Relaxed structures from a DFT study of CH2CNH adsorbed on Ni/Si-terminated NiSi(111)

They can include metastable forms and reference structures, such as a clean host or a free molecule. Learned potentials proposed many of the starting structures, and made any amorphous part.

A slab (C2H3NNi42Si48), relaxed in rev-vdW-DF2 with the first 51 atoms held:
96
Lattice="12.2077 0 0 -3.6401 9.4845 0 0 0 25" pbc="T T F"
Si 10.925 0.632 6
Si 5.643 3.794 6
Si 0.36 6.955 6
Ni 10.224 2.833 6.214
Ni 4.942 5.995 6.214
Ni -0.341 9.156 6.214
Si 5.426 0.475 6.349
Si 0.144 3.637 6.349
Si 7.069 6.798 6.349
Si 1.746 1.488 6.425
Si 8.671 4.65 6.425
Si 3.389 7.811 6.425
Ni 3.874 2.291 6.56
Ni -1.409 5.453 6.56
Ni 5.516 8.614 6.56
Si 8.455 1.331 6.774
Si 3.172 4.492 6.774
Si -2.11 7.654 6.774
Ni 6.365 2.25 7.511
Ni 1.083 5.412 7.511
Ni 8.008 8.573 7.511
Ni -0.119 1.743 7.78
Ni 6.806 4.905 7.78
Ni 1.523 8.066 7.78
Si 9.998 2.662 8.517
Si 4.716 5.824 8.517
Si -0.567 8.985 8.517
Ni 2.372 1.702 8.731
Ni 9.297 4.863 8.731
Ni 4.015 8.025 8.731
Si 6.102 0.357 8.942
Si 4.499 2.505 8.866
Si 0.82 3.518 8.942
Si -0.783 5.667 8.866
Si 7.745 6.68 8.942
Si 6.142 8.828 8.866
Ni 8.229 1.16 9.077
Ni 2.947 4.321 9.077
Ni -2.336 7.483 9.077
Si 0.603 0.2 9.291
Si 7.528 3.361 9.291
Si 2.246 6.522 9.291
Ni 10.721 1.119 10.028
Ni 5.438 4.28 10.028
Ni 0.156 7.441 10.028
Ni 4.236 0.612 10.296
Ni -1.046 3.773 10.296
Ni 5.879 6.934 10.296
Si 2.147 1.531 11.033
Si 9.072 4.692 11.033
Si 3.789 7.854 11.033
Ni 6.712 0.571 11.241
Ni 8.379 6.886 11.168
Ni 1.425 3.733 11.28
Si 8.848 1.335 11.393
Si 3.572 4.521 11.418
Si -1.7 7.706 11.39
Si 5.175 2.379 11.472
Si -0.122 5.549 11.465
Si 6.825 8.684 11.473
Ni 0.377 0.01 11.577
Ni 7.318 3.205 11.626
Ni 2.008 6.336 11.588
Si -0.311 2.222 11.787
Si 1.31 8.552 11.794
Si 6.605 5.404 11.852
Ni 9.765 3.105 12.528
Ni 2.842 0 12.555
Ni 4.486 6.305 12.575
Ni -2.02 5.834 12.755
Ni 4.924 8.907 12.8
Ni 3.294 2.628 12.863
Si 8.218 6.761 13.521
Si 6.545 0.238 13.625
Ni 5.732 2.511 13.699
Si 1.211 3.449 13.682
Ni 0.368 5.655 13.736
Ni 7.367 8.907 13.721
Si 0.937 0.114 13.936
Si 2.527 6.326 13.94
Si 9.507 1.173 13.996
Ni -0.53 1.915 13.977
Si 4.255 4.404 14.011
Si -1.1 7.582 14.017
Ni 1.12 8.172 13.983
Si 7.905 2.927 14.051
Ni 6.467 5.137 14.134
Si 4.199 0.911 14.246
Si -1.318 4.164 14.222
Si 5.828 7.319 14.256
C 8.419 4.111 15.452
N 9.732 4.421 15.604
C 7.36 4.786 16.094
H 9.955 5.108 16.333
H 6.469 4.214 16.356
H 7.588 5.621 16.769

A slab (C2H3NNi42Si48), relaxed in rev-vdW-DF2 with the first 51 atoms held:
96
Lattice="12.2077 0 0 -3.6401 9.4845 0 0 0 25" pbc="T T F"
Si 10.925 0.632 6
Si 5.643 3.794 6
Si 0.36 6.955 6
Ni 10.224 2.833 6.214
Ni 4.942 5.995 6.214
Ni -0.341 9.156 6.214
Si 5.426 0.475 6.349
Si 0.144 3.637 6.349
Si 7.069 6.798 6.349
Si 1.746 1.488 6.425
Si 8.671 4.65 6.425
Si 3.389 7.811 6.425
Ni 3.874 2.291 6.56
Ni -1.409 5.453 6.56
Ni 5.516 8.614 6.56
Si 8.455 1.331 6.774
Si 3.172 4.492 6.774
Si -2.11 7.654 6.774
Ni 6.365 2.25 7.511
Ni 1.083 5.412 7.511
Ni 8.008 8.573 7.511
Ni -0.119 1.743 7.78
Ni 6.806 4.905 7.78
Ni 1.523 8.066 7.78
Si 9.998 2.662 8.517
Si 4.716 5.824 8.517
Si -0.567 8.985 8.517
Ni 2.372 1.702 8.731
Ni 9.297 4.863 8.731
Ni 4.015 8.025 8.731
Si 6.102 0.357 8.942
Si 4.499 2.505 8.866
Si 0.82 3.518 8.942
Si -0.783 5.667 8.866
Si 7.745 6.68 8.942
Si 6.142 8.828 8.866
Ni 8.229 1.16 9.077
Ni 2.947 4.321 9.077
Ni -2.336 7.483 9.077
Si 0.603 0.2 9.291
Si 7.528 3.361 9.291
Si 2.246 6.522 9.291
Ni 10.721 1.119 10.028
Ni 5.438 4.28 10.028
Ni 0.156 7.441 10.028
Ni 4.236 0.612 10.296
Ni -1.046 3.773 10.296
Ni 5.879 6.934 10.296
Si 2.147 1.531 11.033
Si 9.072 4.692 11.033
Si 3.789 7.854 11.033
Ni 6.721 0.55 11.238
Ni 1.439 3.724 11.217
Ni 8.368 6.9 11.24
Si 8.858 1.348 11.416
Si 3.559 4.51 11.398
Si -1.701 7.672 11.412
Si 5.169 2.368 11.465
Si -0.095 5.524 11.501
Si 6.813 8.703 11.479
Ni 0.375 0.009 11.587
Ni 7.312 3.173 11.58
Ni 2.037 6.342 11.584
Si 6.646 5.394 11.738
Si -0.301 2.235 11.797
Si 1.289 8.557 11.787
Ni 9.79 3.138 12.542
Ni 4.466 6.254 12.584
Ni -0.83 9.47 12.56
Ni 4.915 8.917 12.837
Ni 3.292 2.62 12.859
Ni -1.976 5.779 12.853
Si 6.52 0.228 13.618
Si 1.302 3.494 13.635
Si 8.194 6.614 13.638
Ni 5.774 2.479 13.682
Ni 0.508 5.741 13.729
Ni 7.336 8.825 13.728
Si 7.898 3.158 13.943
Ni 6.515 4.994 13.895
Si 0.9 0.065 13.952
Si 9.512 1.22 14.005
Ni -0.501 1.885 13.985
Si 4.348 4.281 13.984
Si 2.596 6.727 13.991
Si -1.125 7.567 14.042
Ni 1.022 8.29 13.984
Si -1.036 4.105 14.217
Si 4.162 0.984 14.257
Si 5.771 7.228 14.284
C 3.69 6.295 15.495
N 3.886 4.959 15.631
C 4.69 7.213 16.009
H 4.37 8.251 16.16
H 4.516 4.681 16.395
H 5.297 6.831 16.842

A slab (C2H3NNi42Si48), relaxed in rev-vdW-DF2 with the first 51 atoms held:
96
Lattice="12.2077 0 0 -3.6401 9.4845 0 0 0 25" pbc="T T F"
Si 10.925 0.632 6
Si 5.643 3.794 6
Si 0.36 6.955 6
Ni 10.224 2.833 6.214
Ni 4.942 5.995 6.214
Ni -0.341 9.156 6.214
Si 5.426 0.475 6.349
Si 0.144 3.637 6.349
Si 7.069 6.798 6.349
Si 1.746 1.488 6.425
Si 8.671 4.65 6.425
Si 3.389 7.811 6.425
Ni 3.874 2.291 6.56
Ni -1.409 5.453 6.56
Ni 5.516 8.614 6.56
Si 8.455 1.331 6.774
Si 3.172 4.492 6.774
Si -2.11 7.654 6.774
Ni 6.365 2.25 7.511
Ni 1.083 5.412 7.511
Ni 8.008 8.573 7.511
Ni -0.119 1.743 7.78
Ni 6.806 4.905 7.78
Ni 1.523 8.066 7.78
Si 9.998 2.662 8.517
Si 4.716 5.824 8.517
Si -0.567 8.985 8.517
Ni 2.372 1.702 8.731
Ni 9.297 4.863 8.731
Ni 4.015 8.025 8.731
Si 6.102 0.357 8.942
Si 4.499 2.505 8.866
Si 0.82 3.518 8.942
Si -0.783 5.667 8.866
Si 7.745 6.68 8.942
Si 6.142 8.828 8.866
Ni 8.229 1.16 9.077
Ni 2.947 4.321 9.077
Ni -2.336 7.483 9.077
Si 0.603 0.2 9.291
Si 7.528 3.361 9.291
Si 2.246 6.522 9.291
Ni 10.721 1.119 10.028
Ni 5.438 4.28 10.028
Ni 0.156 7.441 10.028
Ni 4.236 0.612 10.296
Ni -1.046 3.773 10.296
Ni 5.879 6.934 10.296
Si 2.147 1.531 11.033
Si 9.072 4.692 11.033
Si 3.789 7.854 11.033
Ni 6.723 0.565 11.202
Ni 1.461 3.707 11.242
Ni 8.336 6.891 11.251
Si 8.852 1.326 11.406
Si 3.601 4.497 11.436
Si -0.042 5.527 11.414
Si -1.73 7.671 11.42
Si 6.833 8.695 11.448
Si 5.174 2.363 11.498
Ni 0.404 -0.001 11.595
Ni 7.314 3.167 11.606
Ni 2.061 6.328 11.576
Si -0.329 2.232 11.802
Si 6.631 5.367 11.768
Si 1.336 8.558 11.779
Ni 9.766 3.101 12.487
Ni 4.522 6.309 12.555
Ni -0.834 9.465 12.624
Ni -1.914 5.703 12.68
Ni 4.911 8.961 12.817
Ni 3.285 2.613 12.881
Si 6.543 0.267 13.602
Si 1.234 3.451 13.629
Ni 7.347 9.157 13.594
Ni 5.704 2.52 13.736
Ni 0.495 5.647 13.677
Si 2.618 6.375 13.942
Si 6.213 7.246 13.857
Si -0.963 7.418 13.881
Si 0.945 0.492 13.964
Ni -0.624 2.085 14.012
Si 7.842 3.102 14.033
Si 4.244 4.413 14.043
Ni 6.482 4.982 13.975
Ni 1.171 8.176 13.959
Si 9.441 1.289 14.076
Si 4.221 0.893 14.277
Si 8.722 5.492 14.278
Si -1.257 4.234 14.35
C -2.246 7.757 15.251
N 9.032 6.835 15.499
C -2.311 9.105 15.765
H 2.305 0.054 16.039
H 8.341 7.051 16.228
H -3.095 9.325 16.502

A slab (C2H3NNi42Si48), relaxed in rev-vdW-DF2 with the first 51 atoms held:
96
Lattice="12.2077 0 0 -3.6401 9.4845 0 0 0 25" pbc="T T F"
Si 10.925 0.632 6
Si 5.643 3.794 6
Si 0.36 6.955 6
Ni 10.224 2.833 6.214
Ni 4.942 5.995 6.214
Ni -0.341 9.156 6.214
Si 5.426 0.475 6.349
Si 0.144 3.637 6.349
Si 7.069 6.798 6.349
Si 1.746 1.488 6.425
Si 8.671 4.65 6.425
Si 3.389 7.811 6.425
Ni 3.874 2.291 6.56
Ni -1.409 5.453 6.56
Ni 5.516 8.614 6.56
Si 8.455 1.331 6.774
Si 3.172 4.492 6.774
Si -2.11 7.654 6.774
Ni 6.365 2.25 7.511
Ni 1.083 5.412 7.511
Ni 8.008 8.573 7.511
Ni -0.119 1.743 7.78
Ni 6.806 4.905 7.78
Ni 1.523 8.066 7.78
Si 9.998 2.662 8.517
Si 4.716 5.824 8.517
Si -0.567 8.985 8.517
Ni 2.372 1.702 8.731
Ni 9.297 4.863 8.731
Ni 4.015 8.025 8.731
Si 6.102 0.357 8.942
Si 4.499 2.505 8.866
Si 0.82 3.518 8.942
Si -0.783 5.667 8.866
Si 7.745 6.68 8.942
Si 6.142 8.828 8.866
Ni 8.229 1.16 9.077
Ni 2.947 4.321 9.077
Ni -2.336 7.483 9.077
Si 0.603 0.2 9.291
Si 7.528 3.361 9.291
Si 2.246 6.522 9.291
Ni 10.721 1.119 10.028
Ni 5.438 4.28 10.028
Ni 0.156 7.441 10.028
Ni 4.236 0.612 10.296
Ni -1.046 3.773 10.296
Ni 5.879 6.934 10.296
Si 2.147 1.531 11.033
Si 9.072 4.692 11.033
Si 3.789 7.854 11.033
Ni 6.726 0.581 11.246
Ni 1.438 3.711 11.245
Ni 8.365 6.883 11.209
Si 8.867 1.346 11.414
Si 3.575 4.509 11.416
Si -1.719 7.651 11.416
Si 5.174 2.383 11.47
Si -0.116 5.529 11.472
Si 6.832 8.685 11.501
Ni 0.401 0.01 11.583
Ni 7.304 3.17 11.587
Ni 2.03 6.331 11.58
Si 1.372 8.553 11.731
Si -0.351 2.229 11.784
Si 6.624 5.394 11.791
Ni 4.515 6.296 12.538
Ni 9.743 3.146 12.554
Ni -0.815 9.404 12.565
Ni 3.271 2.593 12.836
Ni -1.987 5.78 12.871
Ni 4.954 8.938 12.857
Si 6.548 0.261 13.646
Si 1.241 3.372 13.633
Si 8.215 6.639 13.606
Ni 5.7 2.488 13.717
Ni 0.507 5.616 13.684
Ni 7.446 8.893 13.728
Si 7.831 3.216 13.949
Si 2.628 6.313 13.936
Ni 1.227 8.126 13.876
Si 0.978 0.419 13.977
Si 9.447 1.241 14.046
Ni -0.618 1.955 13.981
Si 4.235 4.375 14.01
Ni 6.428 5.035 13.979
Si -0.923 7.414 14.064
Si 4.134 0.899 14.2
Si 5.893 7.261 14.224
Si -1.117 4.131 14.256
C -1.586 9.424 15.486
N 3.201 0.627 15.752
C -1.679 8.044 15.89
H -2.683 7.617 15.983
H 3.742 0.247 16.537
H -0.983 7.71 16.672

A slab (C2H3NNi42Si48), relaxed in rev-vdW-DF2 with the first 51 atoms held:
96
Lattice="12.2077 0 0 -3.6401 9.4845 0 0 0 25" pbc="T T F"
Si 10.925 0.632 6
Si 5.643 3.794 6
Si 0.36 6.955 6
Ni 10.224 2.833 6.214
Ni 4.942 5.995 6.214
Ni -0.341 9.156 6.214
Si 5.426 0.475 6.349
Si 0.144 3.637 6.349
Si 7.069 6.798 6.349
Si 1.746 1.488 6.425
Si 8.671 4.65 6.425
Si 3.389 7.811 6.425
Ni 3.874 2.291 6.56
Ni -1.409 5.453 6.56
Ni 5.516 8.614 6.56
Si 8.455 1.331 6.774
Si 3.172 4.492 6.774
Si -2.11 7.654 6.774
Ni 6.365 2.25 7.511
Ni 1.083 5.412 7.511
Ni 8.008 8.573 7.511
Ni -0.119 1.743 7.78
Ni 6.806 4.905 7.78
Ni 1.523 8.066 7.78
Si 9.998 2.662 8.517
Si 4.716 5.824 8.517
Si -0.567 8.985 8.517
Ni 2.372 1.702 8.731
Ni 9.297 4.863 8.731
Ni 4.015 8.025 8.731
Si 6.102 0.357 8.942
Si 4.499 2.505 8.866
Si 0.82 3.518 8.942
Si -0.783 5.667 8.866
Si 7.745 6.68 8.942
Si 6.142 8.828 8.866
Ni 8.229 1.16 9.077
Ni 2.947 4.321 9.077
Ni -2.336 7.483 9.077
Si 0.603 0.2 9.291
Si 7.528 3.361 9.291
Si 2.246 6.522 9.291
Ni 10.721 1.119 10.028
Ni 5.438 4.28 10.028
Ni 0.156 7.441 10.028
Ni 4.236 0.612 10.296
Ni -1.046 3.773 10.296
Ni 5.879 6.934 10.296
Si 2.147 1.531 11.033
Si 9.072 4.692 11.033
Si 3.789 7.854 11.033
Ni 6.738 0.56 11.211
Ni 1.439 3.732 11.238
Ni 8.347 6.888 11.277
Si 8.874 1.363 11.412
Si 3.571 4.513 11.394
Si -1.71 7.649 11.419
Si 5.187 2.366 11.464
Si -0.091 5.53 11.522
Si 6.815 8.706 11.462
Ni 0.38 0.008 11.586
Ni 7.319 3.161 11.565
Ni 2.045 6.354 11.596
Si -0.31 2.232 11.793
Si 6.609 5.377 11.775
Si 1.325 8.561 11.778
Ni -0.812 9.446 12.53
Ni 9.783 3.15 12.561
Ni 4.452 6.284 12.597
Ni 3.297 2.561 12.807
Ni 4.921 8.951 12.805
Ni -1.981 5.771 12.884
Si 6.554 0.282 13.602
Si 1.328 3.47 13.644
Ni 5.737 2.5 13.691
Si 8.155 6.582 13.684
Ni 7.35 8.819 13.705
Ni 0.536 5.71 13.768
Si 0.928 0.018 13.939
Si 7.864 3.182 13.933
Si 4.216 4.316 13.923
Ni 6.422 4.996 13.944
Ni 1.117 8.205 13.943
Si 9.52 1.226 14.012
Ni -0.474 1.864 13.984
Si -1.061 7.556 14.048
Si 4.192 0.9 14.221
Si -1.017 4.085 14.232
Si 2.691 6.488 14.157
Si 5.742 7.285 14.225
C 3.558 6.898 15.83
N 4.915 7.199 15.771
H 5.382 7.38 16.663
H 1.778 6.63 16.959
C 2.845 6.851 16.979
H 3.305 7.032 17.956
